Relaxed point defects in Y2GeTe4 (Fd-3m)

Each is one defect in a periodic cell, named by the atoms that it adds and removes. Nearby atoms may have rearranged, and its site needn't be the most stable one. Unless it was free, the lattice is the bulk crystal's, which may come from another functional.

One Te vacancy (Ge8Te31Y16, charge +2), loosely relaxed in r2SCAN+rVV10:
55
Lattice="0 12.5569 0 -12.5569 0 0 0 0 12.5569" pbc="T T T"
Te -9.476 0.118 0.115
Te -12.441 3.083 0.116
Y -6.284 6.274 0.106
Te -3.213 6.356 0.14
Te -6.204 9.344 0.14
Ge -4.788 1.513 1.522
Ge -11.045 7.772 1.521
Te -12.446 0.114 3.073
Y -0.407 3.095 3.103
Te -3.147 9.413 3.096
Y -9.464 12.153 3.101
Te -3.336 3.26 3.245
Te -0.034 6.097 3.21
Y -3.122 6.35 3.216
Te -9.298 9.223 3.244
Y -6.208 9.436 3.216
Te -6.461 12.524 3.208
Te -6.233 6.324 3.267
Ge -7.986 4.573 4.563
Ge -1.532 11.028 4.769
Te -0.055 3.182 6.116
Te -9.377 12.502 6.113
Y -6.314 0.108 6.267
Te -3.249 0.14 6.317
Y -3.147 3.216 6.339
Te -6.257 3.263 6.311
Y -12.45 6.246 6.269
Te -9.296 6.301 6.311
Te -2.971 6.265 6.263
Te -12.419 9.312 6.318
Y -9.343 9.412 6.338
Te -6.294 9.586 6.262
Ge -11.032 1.525 7.768
Ge -4.693 7.865 7.867
Te -6.22 0.14 9.331
Te -9.319 3.241 9.276
Te -12.418 6.341 9.332
Y -3.15 0.015 9.389
Te -3.164 3.105 9.394
Y -6.223 3.214 9.425
Y -9.344 6.337 9.424
Y -12.544 9.409 9.389
Te -9.455 9.397 9.393
Te -3.065 9.494 9.469
Te -0.07 12.489 9.474
Te -6.301 6.257 9.593
Ge -1.534 4.766 11.024
Ge -7.793 11.025 11.024
Y -9.444 3.116 12.205
Te -6.428 3.205 12.524
Te -9.354 6.131 12.523
Y -3.135 9.425 12.55
Te -0.058 9.499 12.469
Te -3.062 12.502 12.469
Y -0.005 12.555 12.531

One Y vacancy (Ge8Te32Y15, charge -3), relaxed in r2SCAN+rVV10:
55
Lattice="0 12.5569 0 -12.5569 0 0 0 0 12.5569" pbc="T T T"
Te -9.507 0.048 0.034
Te -12.512 3.049 0.037
Y -6.276 6.279 0.001
Y -3.075 9.472 0.041
Te -3.217 6.363 0.086
Te -6.185 9.338 0.078
Ge -4.707 1.488 1.493
Ge -11.067 7.841 1.49
Te -12.515 0.043 3.044
Te -9.514 3.05 3.041
Y -0.05 3.074 3.073
Te -6.214 6.348 3.075
Y -3.136 6.281 3.133
Te -3.207 9.349 3.094
Y -6.274 9.428 3.124
Y -9.485 12.514 3.069
Te -3.104 3.212 3.214
Te -0.091 6.179 3.223
Te -9.343 9.458 3.199
Te -6.375 12.474 3.221
Ge -7.87 4.684 4.683
Ge -1.494 11.064 4.711
Te -0.087 3.216 6.185
Te -3.071 6.22 6.213
Te -6.336 9.488 6.203
Te -9.339 12.469 6.181
Y -6.277 0.004 6.275
Y -3.137 3.14 6.282
Y -12.552 6.278 6.275
Te -9.476 6.341 6.343
Y -9.413 9.42 6.269
Te -3.217 0.091 6.367
Te -6.215 3.078 6.351
Te -12.462 9.338 6.359
Ge -11.058 1.495 7.838
Ge -4.683 7.875 7.87
Te -6.176 0.087 9.328
Te -12.457 6.372 9.326
Te -9.446 9.347 9.34
Y -6.274 3.134 9.431
Te -3.205 3.099 9.35
Y -9.412 6.276 9.422
Y -3.067 0.043 9.478
Te -9.341 3.208 9.457
Te -6.334 6.213 9.485
Y -12.503 9.478 9.47
Te -3.039 9.506 9.509
Te -0.037 12.508 9.5
Ge -1.484 4.715 11.061
Ge -7.839 11.069 11.059
Y -9.475 3.084 12.509
Te -6.365 3.218 12.478
Te -9.335 6.192 12.469
Te -0.038 9.503 12.507
Te -3.046 12.508 12.512

One Ge vacancy (Ge7Te32Y16, charge -2), relaxed in r2SCAN+rVV10:
55
Lattice="0 12.5569 0 -12.5569 0 0 0 0 12.5569" pbc="T T T"
Te -9.493 0.071 0.077
Te -12.489 3.065 0.076
Y -9.413 3.148 0.11
Y -6.286 6.274 0.096
Te -3.197 6.375 0.059
Te -6.183 9.362 0.057
Ge -4.729 1.596 1.594
Ge -10.964 7.831 1.594
Te -3.196 9.362 3.044
Te -12.5 0.06 3.057
Te -9.424 3.134 3.138
Te -6.259 6.298 3.12
Y -3.235 6.275 3.145
Y -6.284 9.324 3.144
Y -9.415 0.111 3.154
Y -12.449 3.145 3.153
Te -3.024 3.205 3.205
Te -0.12 6.213 3.208
Te -9.355 9.536 3.205
Te -6.346 12.44 3.209
Ge -1.575 10.985 4.709
Te -0.118 3.193 6.223
Te -3.026 6.218 6.216
Te -6.341 9.533 6.214
Te -9.365 12.441 6.224
Y -6.293 0.108 6.277
Te -6.275 3.13 6.286
Y -3.247 3.144 6.277
Y -12.45 6.266 6.275
Te -9.427 6.283 6.286
Y -9.415 9.312 6.276
Te -3.215 0.067 6.358
Te -12.492 9.345 6.357
Ge -10.972 1.587 7.834
Ge -4.729 7.831 7.827
Y -6.293 3.144 9.31
Y -9.413 6.265 9.308
Y -3.135 0 9.42
Te -6.197 0.058 9.361
Te -3.214 3.063 9.352
Te -12.499 6.36 9.359
Te -9.493 9.344 9.35
Y 0.001 9.422 9.419
Te -9.363 3.194 9.54
Te -6.345 6.212 9.536
Te -3.068 9.489 9.474
Te -0.065 12.492 9.483
Ge -1.574 4.709 10.992
Ge -7.849 10.985 10.993
Te -6.34 3.203 12.441
Te -9.359 6.221 12.439
Y -3.119 9.438 12.538
Te -0.052 9.488 12.488
Te -3.069 12.506 12.488
Y 0.001 0.002 12.553

One interstitial Te atom (Ge8Te33Y16, charge -2), loosely relaxed in r2SCAN+rVV10:
57
Lattice="0 12.5569 0 -12.5569 0 0 0 0 12.5569" pbc="T T T"
Te -9.657 0.073 0.03
Y -6.438 6.17 0.02
Te -3.318 6.177 0.037
Te -0.128 2.979 0.166
Y -0.305 12.444 0.322
Ge -4.455 1.576 1.564
Ge -11.036 7.895 1.631
Te -2.213 0.539 2.601
Te -3.109 9.368 2.848
Y -8.957 0.123 3.017
Y -6.13 9.417 3.013
Te -9.655 3.111 3.063
Te -6.195 6.396 3.072
Y -3.055 6.415 3.13
Te -9.136 9.547 3.129
Te -0.037 6.038 3.174
Te -5.987 12.514 3.178
Y -0.303 2.819 3.257
Te -11.811 12.368 3.331
Te -3.407 3.554 3.474
Ge -1.539 11.216 4.483
Ge -7.859 4.701 4.635
Te -9.133 0.014 6.147
Te -6.171 9.607 6.091
Y -12.433 6.419 6.211
Te -2.971 6.444 6.227
Y -9.256 9.52 6.179
Y -6.128 0.128 6.272
Te -3.104 0.293 6.331
Te -0.107 3.318 6.308
Te -9.362 6.415 6.299
Te -12.309 9.451 6.255
Te -6.245 3.191 6.456
Y -3.181 3.368 6.465
Ge -11.041 1.508 7.8
Ge -4.744 7.883 7.815
Y -3.066 0.006 9.281
Te -6.201 0.064 9.291
Te -12.453 6.449 9.252
Te -9.361 9.401 9.284
Y -12.432 9.494 9.285
Te -2.969 9.469 9.256
Y -9.441 6.309 9.389
Y -6.44 3.118 9.524
Te -3.32 3.1 9.52
Te -9.532 3.208 9.455
Te -6.425 6.156 9.541
Te -0.046 12.533 9.663
Ge -1.556 4.703 10.993
Ge -7.858 11.061 10.996
Te -3.404 12.226 12.14
Y -3.18 9.235 12.33
Te -0.105 9.393 12.384
Te -6.604 3.165 12.529
Te -9.527 6.238 12.486
Te -6.244 9.24 12.508
Y -9.622 3.139 12.554

One interstitial Te atom (Ge8Te33Y16, charge -1, atomic moments summing to 0.7 μB), loosely relaxed in r2SCAN+rVV10:
57
Lattice="0 12.5569 0 -12.5569 0 0 0 0 12.5569" pbc="T T T"
Te -9.652 0.065 0.031
Y -9.573 3.124 0.016
Te -6.492 3.133 0.006
Y -6.383 6.191 0.033
Te -3.28 6.223 0.033
Te -0.078 2.998 0.151
Y -0.279 12.463 0.25
Ge -4.468 1.604 1.528
Ge -11.016 7.879 1.61
Te -2.095 0.56 2.605
Te -3.147 9.403 2.852
Y -9.003 0.125 3.011
Y -6.167 9.43 3.022
Te -9.648 3.107 3.074
Te -6.195 6.414 3.077
Y -3.057 6.442 3.122
Te -9.185 9.557 3.137
Te -6.019 12.548 3.142
Y -0.273 2.896 3.243
Te -0.034 6.078 3.181
Te -3.41 3.57 3.433
Te -11.906 12.304 3.375
Ge -7.86 4.717 4.643
Ge -1.597 11.108 4.594
Te -9.188 0.003 6.135
Te -6.201 9.597 6.097
Y -12.457 6.381 6.229
Te -2.995 6.441 6.217
Y -9.279 9.497 6.198
Y -6.171 0.116 6.261
Te -3.151 0.288 6.303
Te -0.119 3.29 6.292
Te -9.383 6.396 6.315
Te -12.342 9.418 6.279
Te -6.258 3.178 6.435
Y -3.196 3.371 6.429
Ge -11.019 1.53 7.818
Ge -4.753 7.877 7.821
Y -3.066 0.013 9.257
Te -6.201 0.057 9.277
Te -12.457 6.424 9.279
Te -9.378 9.383 9.298
Y -12.452 9.477 9.319
Te -2.989 9.476 9.259
Y -9.426 6.291 9.406
Y -6.385 3.104 9.505
Te -3.284 3.103 9.474
Te -9.472 3.2 9.482
Te -6.403 6.14 9.557
Te -0.04 12.528 9.623
Ge -1.547 4.709 10.986
Ge -7.858 11.05 10.982
Te -3.398 12.269 12.13
Y -3.186 9.271 12.327
Te -0.11 9.413 12.408
Te -9.469 6.216 12.497
Te -6.25 9.261 12.519

One interstitial Y atom (Ge8Te32Y17, charge +3), relaxed in r2SCAN+rVV10:
57
Lattice="0 12.5569 0 -12.5569 0 0 0 0 12.5569" pbc="T T T"
Y -9.53 3.143 0
Te -6.415 3.137 0.002
Y -6.344 6.267 0.025
Te -9.521 0.094 0.063
Te -0.109 3.053 0.087
Te -3.197 6.148 0.107
Te -6.151 9.294 0.053
Y -3.288 2.962 0.18
Ge -10.946 7.864 1.577
Ge -4.909 1.335 1.803
Te -9.521 3.074 3.046
Te -3.168 9.321 3.031
Y -9.565 0.013 3.124
Te -0.036 0.078 3.058
Te -0.065 6.187 3.147
Te -6.17 6.253 3.084
Y -6.232 9.283 3.118
Y -12.546 3.141 3.234
Y -3.109 6.294 3.249
Te -9.286 9.518 3.172
Te -3.105 3.173 3.306
Te -6.418 12.427 3.267
Ge -7.833 4.663 4.723
Ge -1.571 10.963 4.732
Y -12.459 6.321 6.19
Y -9.329 9.452 6.239
Te -6.266 9.525 6.169
Te -9.29 12.523 6.176
Te -0.052 3.235 6.276
Te -2.994 6.214 6.292
Te -9.385 6.362 6.304
Te -12.412 9.393 6.3
Y -6.236 0.02 6.409
Te -3.174 0.104 6.373
Te -6.155 3.084 6.404
Y -3.103 3.159 6.414
Ge -10.947 1.563 7.835
Ge -4.689 7.852 7.843
Te -12.295 6.472 9.221
Te -9.383 9.391 9.326
Te -6.178 0.049 9.439
Y -6.347 3.111 9.431
Y -9.265 6.313 9.381
Y -12.459 9.505 9.369
Y -3.116 12.445 9.4
Te -3.203 3.031 9.545
Te -9.386 3.226 9.508
Te -6.229 6.154 9.542
Te -2.994 9.402 9.48
Te -0.07 12.552 9.507
Ge -1.362 4.897 10.794
Ge -7.835 10.968 11.03
Te -9.385 6.194 12.469
Y -3.099 9.28 12.533
Te -0.048 9.42 12.455
Te -3.108 12.393 12.522
Y -12.546 12.462 12.551

One interstitial Y atom (Ge8Te32Y17, charge +2, atomic moments summing to 0.6 μB), relaxed in r2SCAN+rVV10:
57
Lattice="0 12.5569 0 -12.5569 0 0 0 0 12.5569" pbc="T T T"
Y -9.406 3.125 0.019
Y -3.119 3.123 0.015
Y -6.317 6.314 0.026
Y -3.118 9.396 0.007
Y -12.488 12.481 0.014
Te -9.455 0.073 0.099
Te -12.503 3.054 0.088
Te -3.19 6.301 0.093
Te -6.171 9.35 0.093
Ge -10.974 7.83 1.577
Ge -4.82 1.422 1.722
Te -12.537 0.068 3.068
Te -9.459 3.042 3.07
Te -6.18 6.284 3.078
Te -3.206 9.361 3.06
Y -12.493 3.124 3.216
Te -3.06 3.2 3.204
Te -0.071 6.177 3.177
Y -3.125 6.326 3.219
Y -6.289 9.342 3.174
Te -9.354 9.451 3.213
Y -9.478 12.516 3.18
Te -6.434 12.382 3.315
Ge -7.833 4.682 4.725
Ge -1.566 10.972 4.725
Y -12.508 6.29 6.23
Te -6.323 9.448 6.235
Te -9.36 12.476 6.244
Te -3.212 0.075 6.339
Te -6.181 3.04 6.349
Y -3.128 3.129 6.3
Te -0.074 3.208 6.25
Te -3.036 6.185 6.256
Te -9.44 6.328 6.343
Te -12.466 9.356 6.334
Y -9.394 9.402 6.285
Y -6.294 12.513 6.355
Ge -10.977 1.561 7.866
Ge -4.691 7.828 7.869
Te -12.365 6.425 9.271
Te -6.184 0.052 9.413
Te -3.198 3.045 9.392
Y -6.323 3.108 9.383
Y -9.322 6.288 9.407
Te -9.436 9.353 9.358
Y -12.502 9.468 9.398
Y -3.128 12.475 9.373
Te -9.357 3.205 9.522
Te -6.269 6.161 9.531
Te -3.03 9.439 9.51
Te -0.073 12.522 9.518
Ge -1.422 4.825 10.864
Ge -7.835 10.967 11.014
Te -6.304 3.185 12.507
Te -9.352 6.179 12.488
Te -0.064 9.446 12.48
Te -3.055 12.494 12.496

Te in place of one Y atom (Ge8Te33Y15, charge -1), relaxed in r2SCAN+rVV10:
56
Lattice="0 12.5569 0 -12.5569 0 0 0 0 12.5569" pbc="T T T"
Y -6.255 6.239 0.008
Te -12.544 0.106 0.111
Te -12.401 3.077 0.112
Te -3.166 6.368 0.061
Y -3.212 9.471 0.073
Te -6.242 9.224 0.209
Ge -11.001 7.852 1.505
Ge -4.881 1.564 1.552
Te -9.352 2.946 2.97
Y -9.334 12.418 2.968
Te -12.407 0.061 3.061
Te -6.131 6.204 3.093
Y -3.041 6.192 3.136
Te -3.204 9.278 3.136
Y -12.418 3.15 3.188
Te -2.91 3.156 3.175
Y -6.279 9.27 3.227
Te -9.373 9.356 3.232
Te -6.293 12.309 3.225
Te -12.522 6.221 3.256
Ge -7.889 4.688 4.674
Ge -1.596 11.01 4.704
Te -9.378 12.486 6.072
Y -6.313 0.008 6.206
Te -6.177 3.099 6.205
Y -3.071 3.132 6.204
Te -3.035 6.187 6.193
Te -12.54 3.214 6.263
Y -12.547 6.302 6.342
Y -9.5 9.439 6.342
Te -6.409 9.481 6.289
Te -3.224 0.068 6.365
Te -9.504 6.387 6.411
Te -0.016 9.381 6.395
Ge -4.702 7.87 7.847
Ge -10.987 1.491 7.871
Te -6.293 0.24 9.19
Te -3.242 3.156 9.275
Y -6.311 3.264 9.279
Y -3.26 0.089 9.445
Te -9.393 3.273 9.391
Te -0.001 6.42 9.42
Te -9.6 9.423 9.39
Te -6.396 6.324 9.479
Y -9.483 6.375 9.465
Y -0.09 9.506 9.471
Te -3.174 9.554 9.54
Te -0.171 0.025 9.655
Ge -7.551 10.929 10.908
Ge -1.577 4.679 11.008
Te -6.278 3.251 12.32
Y -9.324 3.019 12.446
Te -3.714 12.453 12.433
Te -8.813 0.016 12.527
Te -9.324 6.128 12.52
Te -0.125 9.66 12.546

Te in place of one Y atom (Ge8Te33Y15, charge -3), loosely relaxed in r2SCAN+rVV10:
56
Lattice="0 12.5569 0 -12.5569 0 0 0 0 12.5569" pbc="T T T"
Te -6.246 9.319 0.003
Te -3.123 12.47 0.018
Ge -4.81 1.486 1.465
Ge -11.063 7.759 1.468
Te -12.254 0.309 1.626
Te -6.308 6.31 2.925
Te -9.501 3.078 2.967
Y -3.223 6.201 2.978
Te -3.296 9.235 2.955
Y -0.059 2.95 3.056
Te -0.169 6.11 3.078
Y -6.329 9.397 3.055
Y -9.547 12.522 3.081
Te -3.117 3.116 3.166
Te -9.401 9.481 3.197
Te -6.39 12.441 3.212
Te -12.385 0.099 4.395
Ge -7.88 4.666 4.61
Ge -1.75 10.814 4.961
Te -3.13 6.273 6.064
Y -0.049 6.358 6.122
Y -3.117 3.206 6.25
Te -0.104 3.387 6.207
Te -9.533 6.358 6.2
Te -6.268 9.45 6.153
Te -6.169 3.05 6.272
Y -9.361 9.425 6.262
Te -9.135 12.452 6.26
Y -6.147 12.543 6.261
Te -12.445 9.373 6.433
Te -3.13 0.138 6.488
Ge -11.071 1.456 7.751
Ge -4.644 7.889 7.825
Te -12.515 6.428 9.181
Te -6.043 0.134 9.298
Te -9.381 3.147 9.314
Y -6.285 3.155 9.331
Te -3.196 3.18 9.323
Y -9.484 6.236 9.269
Te -6.405 6.22 9.335
Te -9.447 9.286 9.292
Y -12.476 9.502 9.516
Te -3 9.603 9.462
Y -2.966 0.124 9.574
Te -12.49 12.542 9.602
Ge -1.487 4.821 10.93
Ge -7.709 11.054 10.903
Te -9.42 6.148 12.314
Y -9.484 3.063 12.395
Te -12.528 3.167 12.449
Te -6.411 3.24 12.356
Y -6.381 6.265 12.403
Te -9.162 0.036 12.52
Te -3.321 6.332 12.499
Y -3.143 9.421 12.508
Te -0.084 9.374 12.525

Te in place of one Y atom (Ge8Te33Y15, charge -5), loosely relaxed in r2SCAN+rVV10:
56
Lattice="0 12.5569 0 -12.5569 0 0 0 0 12.5569" pbc="T T T"
Te -3.395 6.349 0.046
Te -6.206 9.168 0.049
Te -0.076 9.472 0.001
Te -3.068 12.479 0.01
Y -3.122 9.433 0.057
Te -11.845 0.701 1.263
Ge -4.795 1.507 1.43
Ge -11.048 7.759 1.434
Te -9.431 3.127 3.029
Te -6.313 6.247 2.951
Y -0.033 3.049 3.069
Y -3.231 6.208 3.063
Te -0.17 6.223 3.147
Te -3.33 9.22 3.068
Y -6.34 9.328 3.068
Y -9.496 12.525 3.074
Te -3.107 3.134 3.215
Te -9.413 9.452 3.217
Te -6.322 12.39 3.156
Ge -1.41 11.144 4.629
Te -12.067 0.481 4.731
Ge -7.879 4.677 4.69
Te -3.218 6.252 6.149
Y -0.135 6.504 6.174
Te -6.3 9.337 6.153
Y -6.045 12.422 6.183
Te -6.211 2.927 6.261
Y -3.177 3.148 6.282
Te -0.219 3.563 6.264
Te -9.629 6.343 6.256
Y -9.405 9.377 6.282
Te -8.987 12.335 6.27
Te -3.017 0.016 6.391
Te -12.538 9.531 6.384
Ge -11.177 1.373 7.295
Ge -4.69 7.863 7.918
Te -5.976 0.068 9.215
Te -12.49 6.572 9.205
Y -6.422 3.049 9.344
Te -3.332 3.091 9.311
Y -9.511 6.134 9.34
Te -9.466 9.22 9.309
Te -12.463 0.085 9.391
Te -9.468 3.087 9.374
Te -6.427 6.132 9.375
Y -2.936 0.094 9.535
Y -12.462 9.611 9.527
Te -2.984 9.574 9.548
Ge -1.695 5.057 10.817
Ge -7.498 10.864 10.82
Y -9.834 2.723 12.442
Te -6.596 3.106 12.376
Te -9.463 5.961 12.373
Te -0.237 3.66 12.483
Y -6.443 6.122 12.452
Te -8.871 12.328 12.496

Te in place of one Y atom (Ge8Te33Y15, charge -2, atomic moments summing to 0.6 μB), loosely relaxed in r2SCAN+rVV10:
56
Lattice="0 12.5569 0 -12.5569 0 0 0 0 12.5569" pbc="T T T"
Te -0.093 9.395 0.005
Te -3.117 12.462 0.03
Te -12.126 0.354 1.519
Ge -4.765 1.51 1.469
Ge -11.043 7.783 1.473
Te -6.295 6.275 2.91
Te -9.465 3.094 2.981
Y -3.204 6.209 2.99
Te -3.302 9.235 2.95
Y -6.328 9.366 3.015
Y -0.014 3.018 3.07
Te -0.139 6.155 3.092
Te -6.367 12.43 3.131
Y -9.504 12.543 3.103
Te -3.07 3.136 3.189
Te -9.397 9.495 3.199
Te -12.393 0.162 4.347
Ge -7.864 4.692 4.644
Ge -1.709 10.856 4.956
Te -3.128 6.293 6.083
Y -0.044 6.403 6.146
Te -6.254 9.439 6.116
Te -0.089 3.421 6.217
Te -9.124 12.468 6.25
Y -6.135 12.528 6.19
Te -6.156 3.037 6.269
Y -3.098 3.221 6.259
Te -9.53 6.393 6.252
Y -9.337 9.454 6.261
Te -3.116 0.146 6.491
Te -12.423 9.423 6.466
Ge -11.085 1.47 7.72
Ge -4.657 7.892 7.835
Te -12.519 6.465 9.22
Te -6.061 0.068 9.255
Te -9.416 3.139 9.327
Y -6.319 3.114 9.327
Y -9.469 6.232 9.308
Te -6.406 6.175 9.342
Te -3.2 3.199 9.362
Te -9.381 9.34 9.353
Te -2.98 9.593 9.465
Te -12.51 0.024 9.583
Y -2.975 0.11 9.584
Y -12.466 9.556 9.559
Ge -1.51 4.842 10.93
Ge -7.713 11.038 10.911
Te -9.457 6.085 12.34
Y -9.554 3.003 12.408
Te -6.476 3.136 12.356
Y -6.412 6.174 12.398
Te -0.089 3.111 12.46
Te -3.33 6.304 12.475
Te -6.254 9.249 12.495
Y -3.143 9.413 12.507
Te -9.402 12.475 12.472

Te in place of one Y atom (Ge8Te33Y15, charge -4, atomic moments summing to 0.6 μB), loosely relaxed in r2SCAN+rVV10:
56
Lattice="0 12.5569 0 -12.5569 0 0 0 0 12.5569" pbc="T T T"
Te -6.211 9.154 0.009
Y -3.115 9.44 0.02
Te -0.069 9.486 0.019
Te -3.065 12.481 0.029
Te -11.908 0.767 1.191
Ge -11.027 7.781 1.447
Ge -4.783 1.509 1.451
Te -6.316 6.241 2.913
Te -9.415 3.134 3.04
Y -3.234 6.204 3.003
Te -3.319 9.212 3.031
Y -6.332 9.323 3.041
Y -0.01 3.074 3.134
Te -0.168 6.23 3.121
Y -9.455 12.548 3.095
Te -3.084 3.133 3.217
Te -9.404 9.479 3.228
Te -6.302 12.392 3.173
Te -12.059 0.462 4.712
Ge -7.86 4.691 4.7
Ge -1.429 11.144 4.666
Te -3.234 6.275 6.097
Te -6.275 9.33 6.144
Y -0.153 6.51 6.155
Y -6.019 12.421 6.21
Te -6.201 2.931 6.276
Y -3.171 3.188 6.274
Te -0.213 3.566 6.301
Te -9.646 6.341 6.254
Y -9.391 9.373 6.291
Te -8.962 12.332 6.28
Te -3 0.063 6.424
Te -12.526 9.533 6.398
Ge -11.148 1.372 7.296
Ge -4.687 7.856 7.906
Te -5.949 0.087 9.245
Te -0.019 6.568 9.213
Y -6.445 3.06 9.346
Y -9.562 6.121 9.327
Te -6.478 6.128 9.346
Te -9.465 9.207 9.328
Te -12.435 0.103 9.397
Te -9.491 3.065 9.372
Te -3.308 3.176 9.358
Y -12.463 9.626 9.543
Te -2.976 9.614 9.523
Y -2.906 0.123 9.566
Ge -1.671 4.971 10.848
Ge -7.52 10.872 10.833
Y -9.78 2.725 12.448
Te -6.588 3.083 12.376
Te -9.517 5.94 12.365
Y -6.489 6.102 12.413
Te -0.256 3.421 12.52
Te -3.407 6.334 12.505
Te -8.942 12.298 12.529

Y in place of one Te atom (Ge8Te31Y17, charge +1), loosely relaxed in r2SCAN+rVV10:
56
Lattice="0 12.5569 0 -12.5569 0 0 0 0 12.5569" pbc="T T T"
Y -6.074 6.155 0.032
Te -12.376 3.022 0.083
Te -6.293 9.222 0.095
Te -9.581 12.351 0.091
Y -9.334 2.836 0.227
Te -9.193 5.936 0.387
Ge -10.919 7.812 1.498
Ge -4.623 1.491 1.601
Te -3.055 9.469 2.894
Te -2.887 3.338 3.019
Te -5.857 6.366 3.018
Y -2.749 6.379 2.98
Te -0.028 12.481 2.957
Y -12.438 2.972 3.104
Y -6.092 9.453 3.125
Y -9.602 12.036 3.104
Te -6.624 12.472 3.087
Te -12.184 6.072 3.292
Te -9.203 8.986 3.377
Y -8.932 5.83 3.632
Ge -1.594 10.96 4.742
Ge -6.893 5.794 5.686
Te -2.96 6.233 6.024
Y -6.481 0.073 6.136
Te -3.432 0.154 6.053
Y -3.222 3.194 6.085
Te -9.545 12.348 6.109
Te -0.12 3.065 6.174
Te -6.397 9.551 6.181
Te -6.369 3.201 6.261
Te -12.445 9.17 6.286
Y 0.001 6.13 6.436
Y -9.432 9.313 6.539
Te -9.559 6.189 6.72
Ge -5.302 7.219 7.288
Ge -10.975 1.577 7.842
Te -3.296 3.091 9.149
Y -3.267 12.529 9.133
Te -6.333 0.109 9.17
Te -3.267 9.491 9.226
Y -0.251 9.417 9.329
Te -0.151 12.526 9.281
Y -6.352 3.128 9.409
Te -0.052 6.285 9.498
Te -6.518 6.17 9.647
Te -9.64 9.264 9.569
Te -9.425 3.141 9.78
Y -9.558 6.182 9.837
Ge -1.629 4.536 10.975
Ge -7.828 10.912 10.957
Te -3.188 0.045 12.236
Y -3.251 9.529 12.254
Te -0.252 9.551 12.331
Y -0.12 12.543 12.379
Te -6.237 3.058 12.539
Te -3.055 6.423 12.506

Y in place of one Te atom (Ge8Te31Y17, charge +3), relaxed in r2SCAN+rVV10:
56
Lattice="0 12.5569 0 -12.5569 0 0 0 0 12.5569" pbc="T T T"
Y -6.178 6.381 0.046
Te -3.109 6.394 0.025
Te -6.164 9.451 0.026
Te -9.476 0.15 0.069
Te -12.408 3.083 0.069
Ge -4.779 1.52 1.515
Ge -11.037 7.779 1.514
Y -0.445 3.092 3.01
Te -3.073 9.486 3.048
Y -9.467 12.112 3.011
Te -12.431 0.127 3.07
Y -3.087 6.414 3.097
Te -6.077 6.48 3.052
Y -6.144 9.47 3.097
Te -6.504 0.025 3.198
Te -3.365 3.294 3.21
Te -12.531 6.054 3.197
Te -9.264 9.193 3.21
Ge -7.978 4.578 4.449
Ge -1.507 11.05 4.742
Te -0.096 3.121 6.091
Te -9.436 12.462 6.091
Y -6.3 0.011 6.237
Te -3.024 6.232 6.18
Y -12.547 6.258 6.237
Te -6.326 9.534 6.18
Te -3.271 0.152 6.274
Te -6.38 3.214 6.299
Y -3.229 3.206 6.282
Te -9.343 6.177 6.298
Te -12.405 9.286 6.275
Y -9.351 9.328 6.281
Y -9.52 3.037 6.419
Ge -4.709 7.849 7.799
Ge -11.218 1.339 7.889
Te -6.304 0.158 9.292
Te -3.179 3.078 9.311
Te -12.401 6.254 9.292
Te -9.479 9.378 9.31
Y -0.013 9.304 9.356
Te -3.085 9.473 9.395
Y -3.254 12.545 9.355
Te -9.343 3.213 9.465
Y -6.201 3.224 9.483
Te -6.3 6.257 9.517
Y -9.335 6.355 9.482
Te -0.185 12.373 9.499
Ge -1.53 4.723 10.97
Ge -7.835 11.028 10.969
Y -9.382 3.176 12.402
Te -0.017 9.508 12.413
Te -3.05 12.541 12.413
Y -3.087 9.471 12.486
Te -6.366 3.273 12.554
Te -9.285 6.192 12.553
Y -0.008 12.551 12.551

Y in place of one Te atom (Ge8Te31Y17, charge +5), loosely relaxed in r2SCAN+rVV10:
56
Lattice="0 12.5569 0 -12.5569 0 0 0 0 12.5569" pbc="T T T"
Te -6.358 3.255 0.044
Te -9.304 6.202 0.043
Y -6.213 6.345 0.097
Te -3.161 6.377 0.145
Te -6.179 9.398 0.144
Ge -4.766 1.473 1.503
Ge -11.086 7.792 1.503
Y -0.493 3.006 2.922
Y -9.552 12.068 2.923
Te -12.511 0.047 2.962
Te -3.137 9.421 3.085
Te -6.594 0.063 3.184
Te -3.401 3.267 3.225
Te -12.496 5.963 3.184
Y -2.997 6.352 3.201
Te -9.292 9.16 3.224
Y -6.207 9.561 3.2
Te -6.142 6.416 3.278
Ge -7.847 4.71 4.357
Ge -1.555 11.002 4.731
Te -9.508 0.003 6.003
Te 0.001 3.049 6.002
Y -6.348 0.06 6.221
Te -3.319 0.13 6.231
Y -12.499 6.209 6.22
Te -12.428 9.237 6.229
Y -3.152 3.167 6.292
Te -6.326 3.279 6.306
Te -9.278 6.232 6.305
Te -2.967 6.19 6.258
Y -9.39 9.406 6.29
Te -6.369 9.592 6.256
Y -9.428 3.129 6.556
Ge -4.679 7.879 7.801
Ge -11.223 1.336 7.884
Te -6.365 0.226 9.272
Te -3.105 3.061 9.321
Te -12.33 6.193 9.271
Y -0.017 9.222 9.299
Te -9.494 9.453 9.319
Te -0.195 12.363 9.287
Y -3.335 12.539 9.301
Te -3.084 9.473 9.414
Te -9.235 3.322 9.51
Y -6.114 3.29 9.534
Y -9.267 6.443 9.532
Te -6.23 6.327 9.578
Ge -1.545 4.766 10.98
Ge -7.792 11.013 10.981
Te -0.04 9.507 12.349
Y -9.389 3.171 12.424
Te -3.049 12.515 12.351
Y -0.01 12.547 12.431
Te -9.481 0.131 12.54
Te -12.43 3.076 12.539
Y -3.109 9.447 12.517
